Relaxed point defects in K2Th2Se5 (Cmcm)

Each is one defect in a periodic cell, named by the atoms that it adds and removes. Nearby atoms may have rearranged, and its site needn't be the most stable one. Unless it was free, the lattice is the bulk crystal's, which may come from another functional.

Th in place of one Se atom (K12Se29Th13, charge -1, atomic moments summing to 0.4 μB), loosely relaxed in r2SCAN+rVV10:
54
Lattice="-6.4218 -7.6172 0 6.4218 -7.6172 0 0 0 17.8814" pbc="T T T"
K -6.374 -7.632 0.015
K 2.195 -7.605 0.021
Se 0.037 -5.256 0.811
Se 4.346 -5.267 0.837
Se -4.247 -5.239 0.833
Th 0.038 -11.013 1.843
Th -2.082 -3.561 1.964
Th 2.213 -3.535 1.992
Se -2.102 -9.128 2.524
Se 2.252 -9.37 2.611
Se 0.029 -1.759 2.63
Th -1.928 -11.386 4.46
K 4.311 -7.647 4.476
K -0.038 -7.545 4.477
K -4.316 -7.351 4.471
Se 2 -5.226 4.46
Se -2.128 -4.932 4.463
Se 2.248 -9.38 6.326
Se 0.029 -1.771 6.306
Se -2.108 -9.14 6.41
Th 2.212 -3.55 6.937
Th -2.085 -3.571 6.968
Th 0.032 -11.029 7.085
Se -4.249 -5.252 8.097
Se 0.033 -5.27 8.118
Se 4.341 -5.281 8.099
K -6.373 -7.645 8.922
K 2.192 -7.615 8.918
K -2.127 -7.604 9.048
Se -4.231 -10.018 9.807
Se 4.322 -10.025 9.8
Se 0.027 -9.952 9.909
Th -2.11 -11.77 10.89
Th 2.18 -11.735 10.925
Th 0.049 -4.117 10.913
Se 0.054 -13.535 11.564
Se -2.103 -5.87 11.62
Se 2.161 -5.923 11.572
Se -2.155 -10.437 13.405
Se 2.2 -10.353 13.403
K -4.245 -7.911 13.415
K 0.008 -7.936 13.413
K 4.314 -7.874 13.414
Se 0.028 -2.743 13.403
Se -2.098 -5.861 15.194
Se 2.165 -5.915 15.247
Se 0.056 -13.527 15.253
Th -2.106 -11.759 15.925
Th 2.184 -11.725 15.886
Th 0.052 -4.107 15.898
Se 0.032 -9.938 16.9
Se -4.228 -10.003 17.003
Se 4.325 -10.013 17.012
K -2.121 -7.589 17.769

Th in place of one K atom (K11Se30Th13, charge +3), relaxed in r2SCAN+rVV10:
54
Lattice="-6.4218 -7.6172 0 6.4218 -7.6172 0 0 0 17.8814" pbc="T T T"
K -0.001 -0.036 0.029
Se -4.25 -5.245 0.916
Se 4.248 -5.245 0.918
Se -0.002 -5.267 0.959
Th 0 -11.184 1.893
Th -2.135 -3.575 2.013
Th 2.132 -3.575 2.013
Se -1.978 -9.197 2.722
Se 1.977 -9.196 2.723
Se -0.001 -1.827 2.688
Se 0.006 -12.364 4.47
Th -0.002 -7.703 4.47
K -4.392 -7.304 4.47
K 4.394 -7.301 4.47
Se -1.871 -5.277 4.47
Se 1.876 -5.274 4.47
Se -1.978 -9.197 6.219
Se 1.977 -9.196 6.218
Se -0.001 -1.827 6.252
Th -2.135 -3.575 6.927
Th 2.132 -3.575 6.928
Th 0 -11.184 7.047
Se -0.002 -5.267 7.982
Se -4.25 -5.245 8.024
Se 4.248 -5.245 8.023
K -0.001 -0.036 8.911
K -2.145 -7.639 8.992
K 2.143 -7.639 8.991
Se -4.278 -10.066 9.651
Se 4.278 -10.066 9.651
Se 0.001 -10.03 9.786
Th -0.001 -4.106 10.929
Th -2.147 -11.735 10.956
Th 2.145 -11.735 10.956
Se -0.001 -13.515 11.53
Se -2.128 -5.874 11.567
Se 2.126 -5.873 11.567
Se -2.166 -10.347 13.411
Se 2.164 -10.347 13.411
K -4.296 -7.857 13.411
K -0.002 -7.875 13.411
K 4.294 -7.857 13.411
Se 0 -2.75 13.411
Se -0.001 -13.516 15.292
Se -2.129 -5.874 15.255
Se 2.127 -5.873 15.255
Th -2.146 -11.735 15.866
Th 2.145 -11.735 15.866
Th -0.001 -4.106 15.893
Se 0.001 -10.03 17.036
Se -4.278 -10.066 17.172
Se 4.278 -10.066 17.172
K -2.145 -7.639 17.83
K 2.143 -7.638 17.831

Th in place of one K atom (K11Se30Th13, charge +2, atomic moments summing to 0.5 μB), loosely relaxed in r2SCAN+rVV10:
54
Lattice="-6.4218 -7.6172 0 6.4218 -7.6172 0 0 0 17.8814" pbc="T T T"
K -0.001 -0.017 0.064
Se -0.002 -5.263 0.939
Se -4.264 -5.238 0.914
Se 4.262 -5.238 0.914
Th -0.001 -11.148 1.94
Th -2.14 -3.575 2.024
Th 2.138 -3.575 2.023
Se -2.038 -9.221 2.745
Se 2.036 -9.219 2.745
Se -0.001 -1.818 2.699
Se 0.004 -12.427 4.47
Th -0.002 -7.755 4.469
K -4.382 -7.338 4.47
K 4.385 -7.335 4.47
Se -1.895 -5.274 4.47
Se 1.902 -5.267 4.47
Se -2.037 -9.221 6.195
Se 2.035 -9.219 6.195
Se -0.001 -1.817 6.241
Th -2.139 -3.576 6.916
Th 2.137 -3.575 6.917
Th -0.001 -11.149 7.001
Se -0.002 -5.264 8.002
Se -4.263 -5.238 8.026
Se 4.261 -5.239 8.027
K -0.001 -0.017 8.877
K -2.155 -7.627 8.956
K 2.153 -7.626 8.956
Se -4.283 -10.051 9.656
Se 4.283 -10.051 9.656
Se 0 -10.006 9.776
Th -2.143 -11.729 10.921
Th 2.142 -11.729 10.922
Th -0.001 -4.103 10.909
Se -0.001 -13.514 11.522
Se -2.132 -5.874 11.552
Se 2.13 -5.873 11.553
Se -2.162 -10.374 13.412
Se 2.161 -10.373 13.412
K -4.294 -7.86 13.412
K -0.002 -7.883 13.411
K 4.292 -7.86 13.412
Se 0 -2.767 13.412
Se -0.001 -13.514 15.301
Se -2.132 -5.874 15.27
Se 2.13 -5.873 15.269
Th -2.143 -11.729 15.901
Th 2.142 -11.729 15.901
Th -0.001 -4.103 15.913
Se 0 -10.006 17.047
Se -4.283 -10.051 17.166
Se 4.283 -10.051 17.166
K -2.155 -7.626 17.866
K 2.153 -7.626 17.866

One K vacancy (K23Se60Th24, charge -1), relaxed in r2SCAN+rVV10:
107
Lattice="-12.8436 0 0 0 15.2344 0 0 0 -17.8814" pbc="T T T"
Se -10.684 2.396 -16.986
Se -6.419 2.39 -17.013
Se -2.155 2.396 -16.986
Se -12.841 10.016 -17.036
Se -8.561 10.009 -17.028
Se -4.277 10.009 -17.028
Th -12.841 4.083 -15.902
Th -8.567 4.125 -15.897
Th -4.271 4.125 -15.897
Th -6.419 11.728 -15.917
Th -10.721 11.783 -15.949
Th -2.118 11.783 -15.949
Se -12.841 13.596 -15.42
Se -8.547 13.512 -15.252
Se -4.292 13.512 -15.252
Se -10.71 5.894 -15.242
Se -6.419 5.907 -15.247
Se -2.129 5.894 -15.242
K -10.717 0.265 -13.497
K -2.123 0.265 -13.497
K -6.42 0.265 -13.435
Se -8.558 2.75 -13.399
Se -4.282 2.75 -13.399
Se -12.842 2.756 -13.381
K -12.841 7.894 -13.429
K -8.571 7.888 -13.425
K -4.268 7.888 -13.425
Se -10.702 10.394 -13.444
Se -6.42 10.363 -13.416
Se -2.138 10.394 -13.444
Se -10.7 5.893 -11.565
Se -6.42 5.888 -11.568
Se -2.14 5.893 -11.565
Se -12.842 13.52 -11.6
Se -8.56 13.517 -11.579
Se -4.28 13.517 -11.579
Th -10.704 11.731 -10.95
Th -2.136 11.731 -10.95
Th -12.842 4.116 -10.901
Th -8.562 4.11 -10.914
Th -4.277 4.11 -10.914
Th -6.42 11.732 -10.935
Se -10.701 2.393 -9.776
Se -6.42 2.387 -9.787
Se -2.138 2.393 -9.776
Se -12.842 10.001 -9.821
Se -8.562 10.007 -9.811
Se -4.278 10.008 -9.811
K -12.84 -0.001 -8.94
K -8.565 -0.001 -8.94
K -4.274 -0.001 -8.94
K -10.698 7.616 -8.94
K -6.418 7.617 -8.94
K -2.139 7.617 -8.94
Se -12.841 5.233 -8.059
Se -8.561 5.226 -8.07
Se -4.277 5.226 -8.07
Se -10.701 12.84 -8.104
Se -6.42 12.846 -8.094
Se -2.138 12.84 -8.104
Th -12.841 11.118 -6.98
Th -8.562 11.123 -6.967
Th -4.277 11.123 -6.966
Th -10.703 3.502 -6.93
Th -6.419 3.501 -6.945
Th -2.136 3.502 -6.93
Se -12.841 1.713 -6.28
Se -8.56 1.716 -6.302
Se -4.28 1.716 -6.302
Se -10.7 9.34 -6.316
Se -6.42 9.344 -6.313
Se -2.139 9.34 -6.315
Se -6.419 4.87 -4.464
K -12.841 7.339 -4.452
K -8.571 7.345 -4.455
K -4.268 7.344 -4.455
Se -12.842 12.477 -4.499
Se -8.558 12.483 -4.482
Se -4.282 12.483 -4.481
Se -10.702 4.839 -4.436
Se -2.137 4.839 -4.436
K -10.717 14.967 -4.384
K -6.419 14.968 -4.446
K -2.123 14.968 -4.384
Se -8.547 1.721 -2.628
Se -4.293 1.721 -2.628
Se -10.709 9.339 -2.638
Se -6.419 9.325 -2.634
Se -2.129 9.338 -2.638
Se -12.841 1.637 -2.461
Th -6.42 3.505 -1.963
Th -12.841 11.149 -1.978
Th -8.567 11.108 -1.983
Th -4.271 11.108 -1.983
Th -10.721 3.449 -1.932
Th -2.118 3.449 -1.931
Se -8.561 5.224 -0.852
Se -4.277 5.223 -0.853
Se -10.684 12.836 -0.894
Se -6.419 12.843 -0.867
Se -2.155 12.836 -0.894
Se -12.841 5.216 -0.845
K -8.628 -0.001 0
K -4.209 -0.001 0
K -10.704 7.617 0.001
K -6.418 7.616 0.001
K -2.133 7.616 0.001
